Relaxed crystal structures

PdSe2 (P-3m1), relaxed in LDA:
{"group": "P-3m1", "cell": {"a": 3.724, "c": 4.668}, "sites": [["Pd", "1a", 0, 0, 0], ["Se", "2d", "1/3", "2/3", 0.2723]]}

PdTeSe (P-3m1), relaxed in r2SCAN+rVV10:
{"group": "P-3m1", "cell": {"a": 3.908, "c": 9.952}, "sites": [["Pd", "1a", 0, 0, 0], ["Pd", "1b", 0, 0, 0.5], ["Se", "2d", "1/3", "2/3", 0.1239], ["Te", "2d", "1/3", "2/3", 0.6449]]}

Pd2AuTe3Se3 (P31m), relaxed in r2SCAN+rVV10:
{"group": "P31m", "cell": {"a": 6.856, "c": 4.939}, "sites": [["Au", "1a", 0, 0, 0], ["Pd", "2b", "1/3", "2/3", -0.0035], ["Se", "3c", 0.3446, 0, 0.2604], ["Te", "3c", 0.6547, 0, 0.7068]]}

Pd2AuTe3Se3 (R3), relaxed in r2SCAN+rVV10:
{"group": "R3", "cell": {"a": 6.849, "c": 14.839}, "sites": [["Au", "3a", 0, 0, 0], ["Pd", "3a", 0, 0, 0.3337], ["Pd", "3a", 0, 0, 0.6673], ["Se", "9b", 0.3412, -0.0013, 0.0877], ["Te", "9b", 0.6547, 0.0008, 0.9036]]}

AgPd2Te3Se3 (R3), relaxed in LDA:
{"group": "R3", "cell": {"a": 6.774, "c": 14.494}, "sites": [["Ag", "3a", 0, 0, 0], ["Pd", "3a", 0, 0, 0.3308], ["Pd", "3a", 0, 0, 0.6646], ["Se", "9b", 0.3471, -0.0005, 0.0855], ["Te", "9b", 0.652, 0.0001, 0.899]]}

Pd2Te4Se3 (P31m), relaxed in LDA:
{"group": "P31m", "cell": {"a": 6.974, "c": 4.903}, "sites": [["Te", "1a", 0, 0, 0], ["Pd", "2b", "1/3", "2/3", -0.0216], ["Se", "3c", 0.3742, 0, 0.2558], ["Te", "3c", 0.6401, 0, 0.6786]]}

Pd2Te4Se3 (R3), relaxed in r2SCAN+rVV10:
{"group": "R3", "cell": {"a": 7.032, "c": 14.941}, "sites": [["Te", "3a", 0, 0, 0], ["Pd", "3a", 0, 0, 0.332], ["Pd", "3a", 0, 0, 0.6635], ["Se", "9b", 0.3766, 0.0026, 0.0892], ["Te", "9b", 0.6404, -0.0009, 0.8976]]}

Pd2AsTe3Se3 (R3), relaxed in LDA:
{"group": "R3", "cell": {"a": 6.743, "c": 14.811}, "sites": [["As", "3a", 0, 0, 0], ["Pd", "3a", 0, 0, 0.3354], ["Pd", "3a", 0, 0, 0.6663], ["Se", "9b", 0.357, 0.0035, 0.0898], ["Te", "9b", 0.6534, -0.0023, 0.9007]]}

Pd2TeSe6 (R-3), relaxed in LDA:
{"group": "R-3", "cell": {"a": 6.635, "c": 14.276}, "sites": [["Te", "3a", 0, 0, 0], ["Pd", "6c", 0, 0, 0.3337], ["Se", "18f", 0.3644, 0.0021, 0.0969]]}

Pd2Te3Se3 (R-3m), relaxed in r2SCAN+rVV10:
{"group": "R-3m", "cell": {"a": 3.886, "c": 41.492}, "sites": [["Te", "3a", 0, 0, 0], ["Se", "3b", 0, 0, 0.5], ["Te", "6c", 0, 0, 0.118], ["Pd", "6c", 0, 0, 0.2505], ["Se", "6c", 0, 0, 0.3828]]}

Pd2SnTe3Se3 (R3), relaxed in r2SCAN+rVV10:
{"group": "R3", "cell": {"a": 6.846, "c": 15.906}, "sites": [["Sn", "3a", 0, 0, 0], ["Pd", "3a", 0, 0, 0.3298], ["Pd", "3a", 0, 0, 0.6586], ["Se", "9b", 0.3595, 0.0071, 0.0802], ["Te", "9b", 0.6394, -0.0047, 0.8993]]}
